Relaxed point defects in RbNi2AlO6 (R-3)

Each is one defect in a periodic cell, named by the atoms that it adds and removes. Nearby atoms may have rearranged, and its site needn't be the most stable one. Unless it was free, the lattice is the bulk crystal's, which may come from another functional.

Co in place of one Ni atom (Al6CoNi11O36Rb6, charge -1), loosely relaxed in r2SCAN:
60
Lattice="4.8221 -8.3522 0 -2.4111 -6.9602 6.7651 -7.2332 -1.392 -6.7651" pbc="T T T"
Rb -2.414 -9.736 -6.737
O -4.03 -9.731 -4.366
O -1.59 -8.352 -4.365
O -4.031 -6.953 -4.361
O -6.414 -5.568 -4.359
O -4.008 -4.191 -4.353
O -6.44 -2.803 -4.368
Al -4.807 -11.128 -3.389
Co -2.412 -9.746 -3.38
Ni -4.821 -8.357 -3.4
Ni -0.006 -8.355 -3.4
Al -2.413 -6.979 -3.387
Ni -4.822 -5.57 -3.375
Ni -7.235 -4.174 -3.401
Ni -2.411 -4.178 -3.398
Al -4.839 -2.777 -3.389
O -3.206 -11.159 -2.415
O -5.639 -9.738 -2.413
O -0.791 -9.726 -2.414
O -3.24 -8.353 -2.415
O 1.607 -8.366 -2.418
O -5.617 -6.957 -2.415
O -0.79 -6.957 -2.412
O -8.051 -5.564 -2.418
O -3.216 -5.551 -2.42
O -5.631 -4.189 -2.417
O -0.816 -4.186 -2.413
O -3.197 -2.789 -2.423
Rb -7.234 -12.516 0.004
Rb -2.427 -12.535 -0.015
Rb -4.812 -8.357 -0.018
Rb 0.006 -8.37 -0.013
Rb -2.421 -4.178 -0.006
O -1.62 -13.906 2.409
O -4.007 -12.516 2.416
O 0.809 -12.518 2.41
O -1.604 -11.15 2.41
O 3.207 -11.156 2.402
O -4.032 -9.744 2.407
O 0.783 -9.746 2.417
O -6.412 -8.346 2.405
O -1.601 -8.343 2.411
O -4.013 -6.975 2.408
O 0.791 -6.98 2.409
O -1.627 -5.566 2.41
Al -0.005 -13.923 3.38
Ni -2.413 -12.529 3.393
Ni 2.41 -12.528 3.389
Ni -0.003 -11.139 3.369
Al -2.413 -9.747 3.381
Ni -4.823 -8.354 3.388
Ni -0.001 -8.354 3.392
Ni -2.412 -6.962 3.369
Al 0.003 -5.567 3.378
O 1.621 -13.926 4.347
O 1.592 -11.15 4.343
O -0.817 -6.975 4.349
O -0.809 -12.515 4.353
O -0.792 -9.753 4.351
O -3.217 -8.338 4.35

Co in place of one Ni atom (Al6CoNi11O36Rb6, charge +1, atomic moments summing to 1.9 μB), loosely relaxed in r2SCAN:
60
Lattice="4.8221 -8.3522 0 -2.4111 -6.9602 6.7651 -7.2332 -1.392 -6.7651" pbc="T T T"
O -4.033 -6.957 -4.354
O -4.014 -4.202 -4.358
O -3.996 -9.739 -4.332
O -1.603 -8.383 -4.349
O -6.42 -5.55 -4.348
O -6.456 -2.758 -4.348
Co -2.412 -9.729 -3.36
Ni -4.825 -8.342 -3.402
Ni 0.009 -8.343 -3.397
Al -2.414 -6.945 -3.39
Ni -4.819 -5.571 -3.375
Ni -7.231 -4.182 -3.397
Ni -2.413 -4.185 -3.399
Al -4.809 -2.804 -3.386
O -3.196 -11.123 -2.427
O -5.623 -9.725 -2.43
O -0.816 -9.73 -2.435
O -3.228 -8.377 -2.408
O 1.589 -8.363 -2.422
O -5.61 -6.969 -2.425
O -0.795 -6.967 -2.427
O -3.226 -5.556 -2.414
O -8.04 -5.544 -2.421
O -5.638 -4.195 -2.424
O -0.818 -4.195 -2.43
O -3.195 -2.795 -2.417
Rb -2.404 -12.533 -0.001
Rb -4.843 -8.344 0.01
Rb 0.003 -8.343 0.004
Rb -2.409 -4.181 0.004
O -1.625 -13.924 2.411
O -4.007 -12.518 2.403
O 0.816 -12.515 2.412
O -1.604 -11.158 2.411
O 3.225 -11.154 2.42
O -4.044 -9.743 2.42
O 0.782 -9.743 2.408
O -6.429 -8.344 2.425
O -1.594 -8.339 2.412
O -4.017 -6.982 2.415
O 0.819 -6.974 2.412
O -1.627 -5.565 2.415
Al 0.006 -13.919 3.377
Ni -2.413 -12.528 3.384
Ni 2.405 -12.531 3.392
Ni -0.005 -11.141 3.365
Al 2.39 -9.762 3.379
Al -2.41 -9.744 3.376
Ni -4.824 -8.355 3.396
Ni -0.001 -8.353 3.386
Ni -2.413 -6.963 3.366
Al -0.008 -5.571 3.378
O 1.627 -13.927 4.346
O -0.815 -12.515 4.341
O 1.59 -11.154 4.349
O -0.785 -9.746 4.339
O -3.225 -8.338 4.343
O -0.816 -6.975 4.342
Rb -2.416 -6.969 6.729
Rb -0.007 -11.143 6.75

Co in place of one Ni atom (Al6CoNi11O36Rb6, charge +3, atomic moments summing to 3.7 μB), loosely relaxed in r2SCAN:
60
Lattice="4.8221 -8.3522 0 -2.4111 -6.9602 6.7651 -7.2332 -1.392 -6.7651" pbc="T T T"
O -4.01 -4.205 -4.355
O -3.987 -9.722 -4.331
O -1.608 -8.392 -4.334
O -4.04 -6.957 -4.337
O -6.421 -5.545 -4.347
O -6.465 -2.769 -4.33
Co -2.41 -9.743 -3.354
Ni -4.837 -8.343 -3.4
Ni 0.01 -8.348 -3.398
Al -2.414 -6.943 -3.387
Ni -4.822 -5.569 -3.376
Ni -7.238 -4.19 -3.394
Ni -2.412 -4.176 -3.401
Al -4.805 -2.804 -3.386
O -3.184 -11.13 -2.43
O -5.632 -9.725 -2.435
O -0.821 -9.725 -2.433
O -3.23 -8.383 -2.43
O 1.587 -8.371 -2.425
O -5.604 -6.968 -2.426
O -0.784 -6.969 -2.44
O -8.041 -5.547 -2.42
O -3.228 -5.547 -2.424
O -5.642 -4.196 -2.435
O -0.816 -4.203 -2.437
O -3.187 -2.793 -2.424
Rb -2.399 -12.532 0.001
Rb -4.844 -8.342 0.005
Rb 0.001 -8.335 -0.003
Rb -2.409 -4.184 -0.004
Rb 2.404 -4.186 -0.009
O -1.633 -13.928 2.411
O -4.003 -12.509 2.419
O 0.813 -12.513 2.43
O -1.597 -11.157 2.416
O 3.221 -11.155 2.428
O -4.049 -9.738 2.421
O 0.778 -9.735 2.419
O -6.42 -8.341 2.437
O -1.6 -8.333 2.422
O -4.014 -6.984 2.418
O 0.817 -6.975 2.41
O -1.632 -5.558 2.43
Al -0.004 -13.927 3.377
Ni -2.409 -12.529 3.378
Ni 2.406 -12.535 3.398
Ni -0.003 -11.138 3.365
Al -2.415 -9.748 3.376
Al 2.399 -9.749 3.373
Ni -4.818 -8.354 3.397
Ni -0.004 -8.351 3.381
Ni -2.417 -6.961 3.364
Al 0.003 -5.564 3.377
O 1.628 -13.933 4.339
O -0.817 -12.513 4.333
O 1.592 -11.156 4.329
O -0.78 -9.751 4.328
O -3.222 -8.335 4.338
O -0.816 -6.98 4.322
Rb -2.408 -6.97 6.736

Co in place of one Ni atom (Al14CoNi27O84Rb14, atomic moments summing to 1 μB), loosely relaxed in r2SCAN:
140
Lattice="9.6443 8.3522 0 -2.4111 12.5283 0 2.4111 6.9602 13.5301" pbc="T T T"
Rb 2.412 4.178 0.001
Rb 0 8.352 0.001
Rb 4.821 8.352 0.001
Rb 2.412 12.528 0.002
Rb 7.233 12.529 0.001
Rb 4.822 16.703 0.001
O 0.815 4.192 2.416
O 3.22 5.553 2.414
O 0.787 6.964 2.415
O 5.606 6.962 2.415
O 3.226 8.365 2.416
O 8.047 8.365 2.423
O 0.811 9.728 2.417
O 5.629 9.73 2.415
O 3.198 11.14 2.417
O 8.02 11.14 2.418
O 0.816 12.542 2.42
O 5.638 12.542 2.417
O -1.603 13.906 2.422
O 3.221 13.905 2.416
O 8.043 13.905 2.416
O 0.789 15.316 2.415
O 5.609 15.316 2.416
O 3.227 16.718 2.416
O 8.049 16.716 2.416
O 5.632 18.081 2.417
O 8.021 19.49 2.423
Ni 2.412 4.177 3.392
Ni 0 5.571 3.371
Ni 4.82 5.567 3.37
Al 2.411 6.961 3.382
Ni 0.002 8.352 3.394
Ni 4.822 8.352 3.393
Ni 2.412 9.744 3.372
Ni 7.229 9.746 3.372
Al 0.003 11.135 3.384
Al 4.822 11.137 3.383
Al 9.644 11.141 3.383
Ni 2.414 12.529 3.396
Ni 7.234 12.53 3.395
Ni 0.001 13.922 3.372
Ni 4.822 13.921 3.372
Al 2.413 15.314 3.382
Al 7.234 15.312 3.383
Ni 4.823 16.705 3.395
Ni 7.233 18.092 3.374
Al 4.819 19.487 3.382
Co 7.236 20.881 3.406
O 1.597 5.556 4.348
O 4.035 6.957 4.349
O 1.603 8.368 4.35
O 6.423 8.368 4.349
O 4.008 9.731 4.349
O 8.826 9.737 4.349
O 1.627 11.132 4.35
O 8.836 12.548 4.349
O 1.598 13.91 4.349
O 6.418 13.908 4.35
O -0.786 15.311 4.349
O 4.036 15.31 4.35
O 1.602 16.721 4.349
O 4.004 18.082 4.348
O 8.831 18.083 4.349
O 6.442 19.48 4.35
O 6.445 11.135 4.351
O -0.802 12.544 4.352
O 4.014 12.545 4.35
O 8.858 15.31 4.35
O 6.424 16.717 4.351
Rb 2.412 9.743 6.764
Rb 7.229 9.748 6.766
Rb 0.005 13.922 6.765
Rb 4.822 13.92 6.764
Rb 9.645 13.921 6.764
Rb 2.411 18.096 6.763
Rb 7.231 18.092 6.765
O 3.198 8.355 9.18
O 0.815 9.757 9.181
O 5.638 9.758 9.182
O 3.22 11.121 9.18
O 8.042 11.12 9.181
O 0.786 12.531 9.18
O 5.609 12.531 9.181
O 10.431 12.531 9.181
O 3.226 13.934 9.181
O 8.049 13.933 9.182
O 0.809 15.296 9.181
O 5.63 15.297 9.181
O 10.453 15.297 9.18
O 3.197 16.707 9.181
O 8.019 16.707 9.18
O 0.816 18.11 9.181
O 5.637 18.11 9.181
O 3.221 19.473 9.18
O 8.042 19.473 9.18
O 5.609 20.884 9.181
O 8.048 22.286 9.181
Ni 2.411 6.96 10.135
Al 4.823 8.352 10.148
Ni 4.821 11.136 10.136
Al 2.411 12.528 10.147
Al 7.233 12.528 10.148
Ni 2.41 15.312 10.136
Ni 7.232 15.312 10.135
Al 0 16.704 10.147
Al 4.822 16.705 10.148
Al 9.644 16.705 10.147
Ni 4.822 19.489 10.136
Ni 9.643 19.488 10.135
Al 7.233 20.881 10.148
Ni 7.232 23.664 10.137
Ni 2.412 9.745 10.158
Ni 4.823 13.921 10.159
Ni 9.646 13.921 10.159
Ni 2.412 18.097 10.158
Ni 7.234 18.097 10.158
Ni 4.823 22.273 10.16
Ni 9.644 22.273 10.159
O 1.625 8.349 11.114
O 4.013 9.76 11.115
O 1.595 11.123 11.113
O 6.418 11.123 11.114
O 4.035 12.525 11.114
O 8.858 12.526 11.114
O 1.602 13.936 11.114
O 6.424 13.936 11.114
O 11.247 13.936 11.114
O 4.007 15.299 11.113
O 8.829 15.3 11.113
O 1.625 16.702 11.114
O 6.447 16.702 11.113
O 4.013 18.113 11.114
O 8.835 18.113 11.113
O 1.596 19.476 11.113
O 6.419 19.475 11.113
O 4.036 20.877 11.114
O 8.858 20.877 11.114
O 6.424 22.288 11.115
O 8.829 23.652 11.113
Rb 2.411 6.96 13.525
